Monoclinic MgAg2SnTeSe3 from first principles

This crystal was built from MgAg2SnTe4 (I-42m; itself a constructed crystal) by replacing 75% of the Te by Se in an ordered pattern.

We optimised the atoms and lattice with plane-wave HSE06 in VASP, keeping the symmetry. For comparison we relaxed it with r2SCAN (VASP) and the machine-learned potential SevenNet-l3i5.

Computing times, on virtual CPUs of a shared Intel Xeon server
Method | k-points | One run
HSE06 (VASP) | 3×3×3 | 6.2 min on 8 CPUs
r2SCAN (VASP) | 6×6×6 | 2.9 min on 4 CPUs
LMBJ (VASP) | 6×6×6 | 5.7 min on 2 CPUs
HSE12s (VASP) | 3×3×3 | 4.6 min on 8 CPUs
SevenNet-l3i5 | n/a | under 1 s on 1 CPU
One run is the wall time to compute the 8-atom cell from scratch, at fixed geometry with those k-points, plus any analysis of its bands, orbitals and charges, which differs between methods. Semilocal runs correct the energies, forces and stresses of HSE06 (VASP) for a coarse k-mesh, and a single run's time leaves them out.

Spin-orbit coupling is left out of the properties listed below, though the crystal holds Te. The HSE06 k-mesh is coarse, which can put its gap about 0.05 eV off.

The crystal is monoclinic (Cm). Its primitive cell in extended XYZ format, in Å:
8
Lattice="-2.995 3.0116 6.3143 3.0116 -2.995 6.3143 3.0505 3.0505 -6.3058" pbc="T T T"
Mg 0.072 0.072 -0.098
Ag 2.939 0.108 3.233
Ag 0.108 2.939 3.233
Sn 3.019 3.019 -0.008
Se 4.509 1.585 -1.527
Se 1.54 1.54 1.455
Se 1.585 4.509 -1.527
Te 1.538 1.538 7.909

Band gap (eV): HSE06 gives 0.91, r2SCAN gives 0.33
Formation energy (eV/atom): HSE06 gives −0.555, r2SCAN gives −0.524, SevenNet-l3i5 gives −0.443
Volume per atom (Å³): HSE06 gives 29.00, r2SCAN gives 28.81, SevenNet-l3i5 gives 29.80
Bulk modulus (GPa): SevenNet-l3i5 gives 41
Harmonic-mean electron mass (m_e): r2SCAN gives 0.091
Harmonic-mean hole mass (m_e): r2SCAN gives 0.21

In HSE06 the valence edge is mainly Se p, Te p and Ag d. Local-orbital LDA in the program SIESTA disagrees on the band gap, giving 0.00 eV. PBEsol in the program VASP disagrees on the band gap, giving 0.00 eV.

At 0 K, SevenNet-l3i5 finds no imaginary vibration in a supercell of 64 atoms. Its HSE06 energy of mixing from MgAg2SnTe4 and MgAg2SnSe4 in the I-42m structure is +6 meV/atom.